Relaxed structures: amorphous Si72H23N5 at 2.195 g/cm³

A learned potential made each cell by melting and quenching, and DFT then relaxed it at 0 K.

A cell of the glass, at a fixed density (H28N6Si87), relaxed in r2SCAN+rVV10:
121
Lattice="12.4577 0 0 0 12.4577 0 0 0 12.4577" pbc="T T T"
Si 6.417 8.664 0.014
Si 11.257 6.243 0.226
Si 3.651 3.66 0.27
H 7.967 5.793 0.382
H 7.607 9.466 0.4
Si 12.255 4.178 0.491
H 10.558 8.835 0.476
H 3.483 11.689 0.563
Si 3.203 7.037 0.849
Si 4.958 5.455 0.978
Si 4.122 1.594 1.163
H 6.961 3.165 1.169
Si 1.797 1.299 1.419
H 9.476 4.495 1.423
Si 4.567 8.853 1.426
Si 1.094 9.814 1.499
Si 1.749 3.657 1.595
H 9.911 10.216 1.746
Si 3.227 10.761 1.69
H 9.132 0.707 1.822
Si 10.549 3.644 2.032
H 6.764 0.328 2.143
H 11.395 0.663 2.115
Si 1.344 7.596 2.22
H 7.22 6.988 2.311
H 8.022 9.434 2.404
N 12.399 10.697 2.435
Si 11.569 6.928 2.456
Si 7.155 3.035 2.645
Si 0.176 12.44 2.595
Si 9.186 1.848 2.777
Si 6.434 5.802 2.777
Si 10.838 10.022 2.884
Si 4.835 2.505 3.186
N 7.594 4.595 3.24
N 10.903 8.318 3.349
Si 6.556 12.106 3.445
Si 7.156 9.851 3.526
Si 2.811 3.757 3.679
Si 5.242 8.626 3.651
Si 11.073 5.067 3.927
Si 2.95 11.626 3.894
Si 8.747 5.203 4.389
Si 4.664 0.575 4.455
H 8.372 6.639 4.503
Si 1.954 7.882 4.458
Si 5.299 6.518 4.58
Si 0.972 0.112 4.701
Si 3.503 9.572 4.748
Si 10.208 11.235 4.741
Si 3.082 5.832 4.752
Si 9.572 1.002 4.927
Si 10.883 7.729 5.034
Si 1.599 2.357 5.166
Si 7.356 0.439 5.502
Si 8.32 10.142 5.473
Si 12.204 3.714 5.684
H 8.569 4.557 5.719
Si 12.151 10.957 5.941
Si 0.332 8.547 6.037
N 7.292 11.305 6.285
Si 5.388 1.6 6.521
Si 9.315 8.39 6.532
Si 10.802 2.043 6.625
Si 6.043 5.961 6.691
Si 4.096 9.466 6.925
Si 2.987 5.344 7.001
Si 2.803 1.998 7.182
H 7.975 3.318 7.333
Si 4.948 3.868 7.259
Si 6.126 10.678 7.415
Si 0.799 4.702 7.547
Si 11.923 0.147 7.577
Si 4.249 7.211 7.608
Si 1.739 0.04 8.032
Si 9.032 2.603 8.112
Si 7.686 6.798 8.09
H 9.045 6.168 8.336
Si 2.412 10.243 8.318
Si 5.683 0.272 8.432
Si 0.584 8.702 8.403
Si 10.657 8.943 8.353
Si 7.114 9.017 8.677
H 10.619 7.499 8.9
Si 11.597 5.498 9.01
H 9.469 3.544 9.181
Si 7.745 0.977 9.277
Si 1.659 3.301 9.306
Si 5.392 3.842 9.595
Si 10.921 0.021 9.658
Si 8.983 9.561 9.831
Si 6.456 5.874 9.933
Si 4.578 7.237 9.868
Si 2.196 1.169 9.978
H 1.285 10.779 10.049
Si 0.576 6.944 10.122
Si 4.264 0.234 10.291
Si 3.688 10.449 10.278
Si 5.6 9.205 10.404
H 11.75 11.336 10.413
Si 8.895 11.776 10.446
Si 3.308 4.317 10.55
Si 12.199 3.819 10.58
H 11.078 9.591 10.701
Si 6.789 2.393 10.857
Si 2.718 6.559 11.028
H 8.978 8.663 11.026
Si 11.268 1.8 11.088
Si 0.661 11.234 11.299
H 2.952 9.983 11.493
H 7.794 3.241 11.56
N 12.063 7.317 11.563
Si 0.855 0.962 11.843
Si 11.602 8.905 11.891
H 8.942 12.003 11.92
Si 5.616 0.773 12.081
H 10.142 1.783 12.065
H 9.882 5.985 12.183
Si 6.755 6.333 12.164
N 0.461 9.905 12.33
H 6.451 12.035 12.41

A cell of the glass, at a fixed density (H28N6Si87), relaxed in r2SCAN+rVV10:
121
Lattice="12.4577 0 0 0 12.4577 0 0 0 12.4577" pbc="T T T"
Si 1.596 10.117 0.023
Si 3.504 6.598 0.235
Si 7.394 7.331 0.217
H 7.871 2.167 0.344
Si 1.623 7.856 0.464
H 1.582 2.065 0.553
Si 2.606 4.346 0.601
H 8.22 8.472 0.687
Si 8.2 5.231 0.946
H 11.313 0.546 1.137
Si 5.376 7.521 1.27
H 8.858 0.094 1.441
Si 4.152 0.292 1.432
N 10.174 2.88 1.406
Si 6.085 4.255 1.44
Si 5.903 11.213 1.376
Si 12.01 5.63 1.81
Si 2.399 11.281 1.864
Si 10.232 9.468 1.992
Si 10.066 4.453 2.226
Si 10.977 1.672 2.291
Si 7.651 12.429 2.303
Si 2.303 3.006 2.525
H 7.169 1.486 2.633
Si 5.688 9.295 2.691
Si 1.621 8.011 2.78
Si 5.173 5.895 2.889
Si 11.591 7.69 2.858
H 10.042 0.911 3.133
Si 6.076 2.769 3.227
Si 3.297 9.578 3.203
Si 4.07 1.661 3.279
Si 1.183 4.827 3.33
Si 0.558 1.732 3.369
Si 8.213 9.3 3.44
Si 0.911 11.912 3.527
Si 11.365 10.787 3.585
Si 2.944 6.258 3.675
H 10.45 11.819 4.133
Si 7.801 11.416 4.386
Si 10.179 4.278 4.556
Si 9.902 7.971 4.572
Si 6.554 5.941 4.803
H 8.688 1.51 4.869
Si 8.862 6.049 5.224
Si 3.897 0.468 5.263
Si 12.418 4.564 5.269
H 8.873 11.866 5.298
Si 6.218 3.723 5.386
Si 2.869 9.47 5.45
Si 11.457 9.404 5.474
Si 2 11.602 5.588
Si 0.566 2.32 5.699
Si 5.889 11.726 5.745
Si 9.391 2.45 5.783
Si 3.213 6.094 5.975
Si 0.939 8.486 6.345
Si 4.148 4.011 6.44
Si 2.853 2.145 6.501
Si 0.979 6.173 6.624
Si 5.309 6.856 6.599
Si 4.863 9.819 6.594
H 11.047 10.314 6.563
H 8.49 8.854 6.679
Si 11.146 1.438 6.948
H 6.547 12.349 6.941
N 5.881 8.452 6.95
Si 7.744 3.394 7.121
H 9.442 10.983 7.224
Si 8.743 5.538 7.456
Si 7.473 8.433 7.668
H 5.552 6.014 7.788
H 4.565 4.078 7.88
Si 1.656 12.065 7.909
Si 10.239 11.971 7.989
H 10.443 8.026 8.067
N 7.873 6.837 8.26
Si 3.647 10.764 8.313
Si 0.78 9.155 8.629
H 5.709 1.491 8.693
Si 2.45 1.643 8.706
Si 0.176 5.828 8.73
Si 10.583 4.759 8.755
Si 7.081 2.033 8.916
Si 11.228 2.574 9.012
N 7.427 9.504 9.003
Si 12.231 11.203 9.05
H 4.626 11.682 8.995
Si 11.492 7.777 9.109
H 8.295 9.968 9.251
Si 2.957 8.781 9.444
Si 8.632 0.355 9.498
H 4.392 6.022 9.461
H 5.237 8.419 9.519
H 6.388 5.235 9.738
Si 7.483 6.23 9.847
Si 0.891 2.869 9.915
H 7.024 2.913 10.12
Si 6.421 8.905 10.283
H 7.978 11.719 10.25
Si 3.123 0.435 10.624
Si 1.407 5.037 10.594
Si 9.424 5.398 10.686
Si 3.74 5.464 10.67
H 6.01 11.707 10.743
Si 10.126 1.509 10.77
N 7.111 7.48 10.979
Si 3.289 10.53 10.996
Si 10.66 7.32 11.214
Si 12.084 10.669 11.38
H 9.022 10.092 11.52
Si 5.575 10.586 11.608
H 6.153 1.101 11.664
Si 1.279 1.429 11.686
Si 11.722 0.36 11.946
Si 4.731 1.454 11.924
N 8.904 4.398 12.009
Si 4.607 3.744 12.09
Si 0.098 6.294 12.117
Si 10.239 9.442 12.098
Si 9.189 2.765 12.426

A cell of the glass, at a fixed density (H28N6Si88), relaxed in r2SCAN+rVV10:
122
Lattice="12.5032 0 0 0 12.5032 0 0 0 12.5032" pbc="T T T"
Si 4.445 3.146 0.005
Si 11.934 0.024 0.229
Si 3.396 1.057 0.191
H 8.879 8.327 0.205
Si 9.988 11.239 0.373
Si 0.466 3.576 0.482
Si 6.606 3.954 0.505
Si 7.344 1.041 0.819
H 7.278 6.982 0.833
Si 10.728 4.358 0.921
Si 5.277 12.498 1.023
N 7.669 2.715 1.12
Si 1.476 1.639 1.497
H 2.625 9.161 1.525
Si 1.84 10.42 1.498
Si 4.237 6.468 1.609
Si 6.488 6.023 1.664
N 0.004 0.712 1.758
H 3.856 7.892 1.791
Si 9.157 2.965 1.99
H 9.603 7.106 2.145
Si 8.917 12.427 2.139
Si 0.285 6.778 2.17
N 9.887 1.417 2.321
H 11.415 9.084 2.297
Si 1.178 4.645 2.493
Si 10.634 6.093 2.5
Si 4.444 2.925 2.689
Si 12.464 10 2.813
H 5.838 9.951 2.863
Si 5.267 11.326 2.998
Si 11.479 1.344 3.062
Si 3.368 4.956 3.134
Si 2.98 11.572 3.226
H 11.762 11.223 3.269
Si 2.8 1.418 3.411
Si 7.311 5.91 3.826
Si 8.134 3.757 3.944
H 2.579 7.624 3.946
Si 12.389 3.483 4.039
Si 6.192 2.521 4.136
H 8.374 6.924 4.06
Si 1.119 7.559 4.135
N 0.596 9.326 4.389
Si 8.597 11.857 4.362
Si 6.41 0.222 4.457
H 10.587 8.894 4.518
Si 10.914 5.245 4.692
Si 2.094 10.237 5.012
Si 10.742 0.244 5.063
H 3.049 9.105 5.07
H 0.804 0.065 5.242
Si 3.631 5.678 5.311
H 8.62 8.637 5.38
Si 1.873 1.096 5.509
Si 5.822 6.339 5.546
Si 11.664 9.009 5.546
Si 7.971 9.965 5.542
H 4.719 9.487 5.582
H 5.979 7.795 5.784
Si 9.338 3.954 5.871
H 2.793 6.701 5.996
Si 12.289 6.716 5.951
Si 1.08 3.129 6.051
Si 5.573 3.032 6.303
Si 10.461 2.058 6.534
Si 3.325 3.728 6.487
Si 5.836 9.907 6.459
Si 5.512 12.183 6.523
Si 11.153 11.024 6.672
Si 3.352 0.253 7.091
Si 2.041 10.886 7.243
Si 6.039 5.052 7.433
Si 8.956 11.007 7.382
Si 6.61 1.356 7.563
Si 8.883 0.828 7.691
Si 12.095 3.16 7.889
Si 8.239 4.479 7.905
H 1.928 7.936 7.866
H 8.576 7.761 7.997
Si 12.48 5.58 8.111
H 10.659 8.882 8.093
Si 0.116 11.628 8.347
H 9.041 5.567 8.533
H 6.221 7.472 8.506
Si 3.965 4.533 8.551
Si 5.991 8.949 8.574
Si 2.201 9.122 8.725
Si 9.675 8.129 8.931
Si 0.545 1.34 9.098
Si 2.881 1.147 9.214
Si 7.862 10.162 9.269
Si 1.986 5.592 9.359
Si 8.04 3.027 9.748
Si 6.215 1.538 9.783
Si 11.049 6.542 9.824
H 2.3 6.984 9.809
Si 9.696 1.242 9.896
Si 10.698 3.386 9.987
Si 4.128 9.197 9.992
Si 0.406 9.921 10.041
Si 4.277 2.798 10.092
N 8.993 9.173 10.18
H 6.97 5.99 10.491
Si 6.95 11.904 10.453
N 4.07 10.67 10.937
Si 3.013 12.074 10.922
H 4.429 5.796 11.029
H 4.25 8.073 10.962
Si 11.85 1.698 11.062
Si 7.663 4.838 11.14
Si 11.774 8.254 11.181
Si 9.959 5.116 11.35
Si 8.695 0.191 11.644
Si 1.439 5.153 11.596
Si 9.708 9.15 11.784
Si 5.52 10.879 11.895
Si 1.135 11.186 11.874
Si 3.658 5.304 12.216
H 2.139 8.053 12.328
H 6.016 9.539 12.338
Si 0.896 7.254 12.478

A cell of the glass, at a fixed density (H28N6Si87), relaxed in r2SCAN+rVV10:
121
Lattice="12.4577 0 0 0 12.4577 0 0 0 12.4577" pbc="T T T"
Si 10.604 7.242 0.088
H 2.246 3.771 0.419
Si 0.921 4.424 0.43
Si 7.162 12.013 0.412
H 7.313 7.561 0.474
Si 0.322 10.852 0.605
H 10.507 3.844 0.731
Si 7.386 6.126 0.926
Si 10.649 11.655 0.913
H 11.475 6.433 0.958
H 9.862 8.164 0.986
Si 1.614 0.306 1.072
Si 5.109 5.508 1.075
Si 3.918 10.204 1.516
Si 3.291 6.953 1.59
Si 0.479 8.749 1.67
Si 7.997 9.613 1.831
H 9.191 2.334 1.982
N 0.612 4.96 2.05
H 4.695 0.836 2.111
H 5.054 2.642 2.293
Si 3.587 12.322 2.277
Si 5.798 9.257 2.436
N 11.761 2.457 2.559
Si 7.688 11.797 2.683
Si 0.725 1.48 2.835
Si 4.732 3.998 2.811
H 10.529 4.749 2.761
H 5.473 7.862 2.833
Si 2.525 8.851 2.765
Si 2.038 5.518 2.898
Si 10.163 1.932 3.042
Si 11.872 4.159 2.987
N 3.014 4.106 3.08
Si 9.967 12.076 3.135
Si 7.914 6.393 3.268
H 7.098 1.855 3.443
Si 9.09 8.447 3.479
Si 11.42 8.604 3.557
H 8.665 5.196 3.757
Si 2.241 2.894 4.057
Si 6.352 10.669 4.198
Si 2.918 11.801 4.481
Si 0.662 12.349 4.542
Si 11.391 10.773 4.621
Si 7.264 2.444 4.812
Si 9.494 2.908 5.043
Si 5.639 4.081 4.978
Si 6.232 6.417 5.016
Si 2.93 9.464 5.009
Si 0.305 3.865 5.116
Si 1.271 6.046 5.112
Si 11.598 6.916 5.237
Si 8.143 9.659 5.312
Si 4.35 7.701 5.82
Si 3.746 2.894 5.866
Si 10.755 4.689 5.974
Si 5.538 11.833 5.982
Si 0.088 1.562 6.116
Si 3.644 0.608 6.285
Si 7.242 0.766 6.421
Si 10.257 1.147 6.378
Si 7.326 7.854 6.582
Si 8.975 11.611 6.578
Si 2.71 6.368 6.91
Si 1.69 9.9 7.029
Si 11.791 10.241 6.981
Si 11.048 7.977 7.237
H 9.122 5.553 7.379
Si 2.801 4.111 7.617
Si 5.42 8.53 7.71
Si 9.019 6.988 7.842
Si 5.081 10.757 7.945
Si 0.818 2.825 7.958
H 5.726 3.008 8.098
Si 2.879 11.721 8.143
Si 11.194 3.869 8.237
Si 6.765 1.977 8.346
H 5.754 5.653 8.324
Si 9.797 2.063 8.444
Si 2.002 8.056 8.442
N 8.237 2.793 8.673
H 3.644 4.002 8.835
H 5.002 7.811 8.939
Si 8.693 11.213 8.939
Si 12.356 7.334 9.001
Si 12.055 11.59 9.003
Si 1.162 0.852 9.136
H 8.207 3.627 9.254
Si 6.503 11.696 9.513
N 6.187 0.958 9.62
Si 6.089 5.943 9.745
Si 10.224 0.28 9.847
H 1.097 4.429 9.771
H 4.218 2.617 9.907
Si 8.08 7.205 9.957
H 6.498 4.628 10.342
Si 0.21 5.5 10.325
Si 9.079 9.33 10.293
Si 4.778 1.404 10.535
Si 10.628 4.452 10.495
H 4.886 6.389 10.496
Si 3.202 12.153 10.525
Si 11.257 8.54 10.692
Si 2.267 8.747 10.68
Si 0.404 10.209 10.795
H 2.431 2.479 11.317
Si 1.651 1.212 11.384
H 6.672 9.219 11.448
Si 5.995 10.545 11.474
Si 9.037 5.852 11.582
Si 3.751 10.21 11.671
N 0.974 5.836 11.853
Si 10.397 1.084 12.038
H 5.041 1.734 11.965
H 9.025 1.65 12.199
Si 11.449 3.158 12.24
H 7.086 0.904 12.265
H 4.586 4.784 12.334
Si 8.885 10.493 12.354
Si 1.639 7.313 12.455

A cell of the glass, at a fixed density (H28N6Si88), relaxed in r2SCAN+rVV10:
122
Lattice="12.5032 0 0 0 12.5032 0 0 0 12.5032" pbc="T T T"
H 6.563 4.626 0.111
Si 9.612 10.333 0.071
Si 7.788 7.245 0.406
N 6.124 7.657 0.364
N 2.516 11.335 0.362
Si 11.548 4.379 0.508
Si 7.925 4.921 0.627
N 4.607 10.035 0.628
Si 0.875 10.797 0.635
Si 8.028 11.968 0.69
H 8.826 0.725 0.8
H 6.286 2.105 0.996
Si 0.696 8.524 1.015
Si 11.717 2.132 1.13
H 4.694 0.098 1.168
Si 5.121 8.593 1.369
Si 3.908 11.38 1.441
H 10.365 1.71 1.577
Si 4.1 5.732 1.67
N 3.871 7.46 1.796
H 8.408 7.865 1.754
H 7.967 4.382 2
H 5.503 5.401 2.028
Si 9.536 9.09 2.07
Si 2.801 2.222 2.276
Si 11.461 7.916 2.448
Si 11.236 5.578 2.494
Si 2.429 8.161 2.476
H 5.886 9.042 2.545
Si 0.169 11.71 2.621
H 11.168 11.608 2.674
Si 0.648 1.462 2.808
Si 7.266 11.74 2.97
H 5.761 2.709 3.063
Si 2.814 4.418 3.062
N 3.9 11.265 3.145
H 9.219 2.099 3.245
H 6.811 6.954 3.392
H 8.14 0.255 3.629
Si 4.676 1.841 3.605
Si 0.68 5.031 3.66
H 8.246 5.1 3.7
Si 8.142 9.785 3.826
Si 3.088 9.905 3.872
Si 5.175 12.135 4.003
Si 9.666 4.966 4.129
Si 1.468 7.073 4.261
Si 9.86 2.613 4.49
Si 6.789 7.971 4.487
Si 0.962 10.66 4.533
Si 12.316 8.639 4.552
Si 12.051 1.775 4.867
H 6.104 4.2 4.878
H 4.358 2.386 4.957
Si 4.6 8.556 5.112
H 6.969 2.498 5.225
Si 3.76 4.584 5.218
H 10.445 11.462 5.192
N 5.468 4.681 5.505
Si 0.374 3.804 5.591
Si 9.461 10.415 5.617
Si 3.223 6.807 5.696
Si 0.597 12.439 6.015
Si 8.186 2.3 6.075
Si 9.764 6.311 6.071
Si 10.685 8.468 6.134
Si 4.618 11.954 6.383
H 8.076 0.874 6.496
Si 7.557 7.092 6.537
Si 2.42 3.286 6.61
H 1.282 9.276 6.594
Si 2.649 0.864 6.781
Si 11.528 5.024 7.048
Si 6.119 5.31 7
Si 1.841 7.987 7.103
Si 4.854 9.671 7.118
H 10.179 1.087 7.231
Si 7.024 9.027 7.8
Si 8.686 10.651 7.835
H 4.598 3.067 7.898
Si 7.672 3.729 7.878
Si 0.563 6.402 8.087
Si 0.124 12.142 8.287
Si 5.609 0.092 8.4
Si 2.302 4.808 8.398
Si 4.305 6.079 8.374
Si 10.399 9.127 8.375
Si 10.926 1.244 8.515
Si 5.767 2.427 8.586
Si 3.432 8.527 8.636
H 8.313 1.307 8.832
Si 11.397 3.564 8.861
Si 2.248 0.306 9.032
Si 7.795 12.455 9.138
Si 9.441 4.767 9.487
Si 2.12 10.522 9.505
H 10.082 0.713 9.607
Si 12.205 10.06 9.586
Si 9.961 7.221 9.762
Si 12.254 7.635 9.924
Si 1 3.747 10.004
Si 6.65 9.049 10.068
Si 5.24 11.046 10.257
Si 4.851 5.348 10.529
Si 6.097 3.409 10.636
H 7.557 3.64 10.658
Si 1.753 1.675 10.85
H 11.302 1.844 10.766
Si 3.213 8.167 10.95
Si 8.689 8.578 11.22
Si 5.445 7.439 11.251
Si 6.742 12.413 11.335
Si 12.15 0.993 11.643
Si 11.661 11.185 11.612
H 9.365 2.603 11.7
Si 9.557 4.087 11.733
Si 1.169 7.257 11.66
Si 3.466 10.315 11.721
Si 1.059 4.993 11.957
Si 5.638 1.809 12.183
Si 3.374 4.636 12.239
Si 3.361 2.297 12.474

A cell of the glass, at a fixed density (H28N6Si87), relaxed in r2SCAN+rVV10:
121
Lattice="12.4577 0 0 0 12.4577 0 0 0 12.4577" pbc="T T T"
Si 7.488 11.799 0.072
Si 6.929 1.69 0.246
N 11.492 7.994 0.296
H 7.41 4.383 0.353
N 1.176 6.279 0.703
Si 11.921 6.397 0.714
Si 11.082 11.249 0.694
Si 9.322 2.102 0.843
Si 1.707 1.867 1.025
H 8.45 7.206 0.978
Si 4.224 10.778 1.031
Si 2.28 12.059 0.987
Si 3.402 3.427 1.195
H 5.873 5.535 1.499
H 9.608 5.186 1.604
Si 10.963 9.103 1.558
Si 3.021 8.861 1.722
Si 5.426 6.924 1.807
Si 5.285 2.009 1.957
Si 1.93 5.3 1.952
H 11.416 6.258 2.091
Si 9.954 0.27 2.242
Si 10.121 3.916 2.193
Si 8.002 11.248 2.339
Si 8.782 9.033 2.521
Si 5.076 12.174 2.645
Si 1.997 10.692 2.807
Si -0.001 4.258 3.031
Si 3.355 6.897 2.952
Si 0.729 2.086 3.121
H 7.214 4.222 3.134
H 5.797 2.607 3.214
Si 7.199 7.523 3.208
N 11.667 8.936 3.169
H 8.025 1.959 3.329
N 6.54 11.453 3.306
H 7.968 6.267 3.448
Si 8.342 3.39 3.625
Si 11.343 1.055 4.09
Si 0.362 9.884 4.052
Si 3.326 12.049 4.153
H 3.588 2.745 4.322
Si 10.291 8.618 4.258
Si 2.509 1.736 4.558
H 8.59 0.457 4.833
Si 6.417 10.753 4.942
H 5.87 1.433 5.181
Si 2.76 6.916 5.246
Si 6.508 8.427 5.226
Si 12.111 4.811 5.281
Si 11.974 11.626 5.302
H 5.447 5.664 5.526
Si 10.952 6.851 5.682
Si 10.953 2.781 5.829
Si 1.518 8.771 5.828
Si 10.111 10.369 5.834
Si 8.333 11.783 5.767
Si 8.698 3.351 5.897
Si 4.872 6.939 6.084
Si 4.437 11.426 6.051
H 2.677 4.011 6.274
H 9.686 6.45 6.327
Si 1.745 5.162 6.437
H 7.827 2.316 6.514
Si 5.5 0.983 6.561
H 8.372 4.633 6.555
Si 1.742 1.608 6.737
H 7.844 6.204 6.671
Si 1.113 11.861 6.993
H 5.474 4.035 7.229
Si 7.502 7.565 7.17
Si 2.764 10.201 7.175
Si 12.237 8.093 7.269
H 6.116 9.806 7.548
Si 7.409 0.197 7.639
H 9.914 4.966 7.805
Si 12.085 2.311 7.853
Si 10.629 9.617 7.917
Si 5.159 2.794 7.971
Si 5.639 6.816 8.283
Si 3.016 2.222 8.578
Si 6.455 10.796 8.62
H 9.44 12.282 8.58
H 5.932 5.431 8.74
Si 9.162 7.998 8.659
Si 12.369 0.169 8.771
Si 1.605 5.502 8.905
Si 10.145 5.842 8.973
Si 12.209 6.793 9.216
Si 7.796 1.777 9.279
Si 10.027 2.725 9.252
Si 10.452 11.479 9.345
N 6.212 2.53 9.37
Si 3.055 9.496 9.439
Si 1.119 3.326 9.471
H 7.435 10.075 9.482
Si 4.606 11.15 9.972
Si 4.565 7.758 10.052
Si 3.626 0.766 10.31
H 7.235 4.64 10.38
H 7.877 0.93 10.504
Si 1.277 0.412 10.601
Si 3.128 6.083 10.623
Si 9.272 8.765 10.812
Si 5.38 2.359 10.911
Si 10.121 4.619 11.011
Si 11.591 8.292 10.984
Si 1.232 9.286 10.99
Si 10.607 2.092 11.349
Si 9.471 11.025 11.448
Si 0.46 2.362 11.554
Si 4.262 4.285 11.647
Si 7.962 5.049 11.604
H 12.303 4.781 11.692
Si 5.745 10.44 11.869
N 11.43 5.212 12.011
Si 7.966 7.302 12.028
H 5.397 5.124 12.12
Si 5.787 8.103 12.094
Si 0.701 11.233 12.081
Si 2.122 7.499 12.32
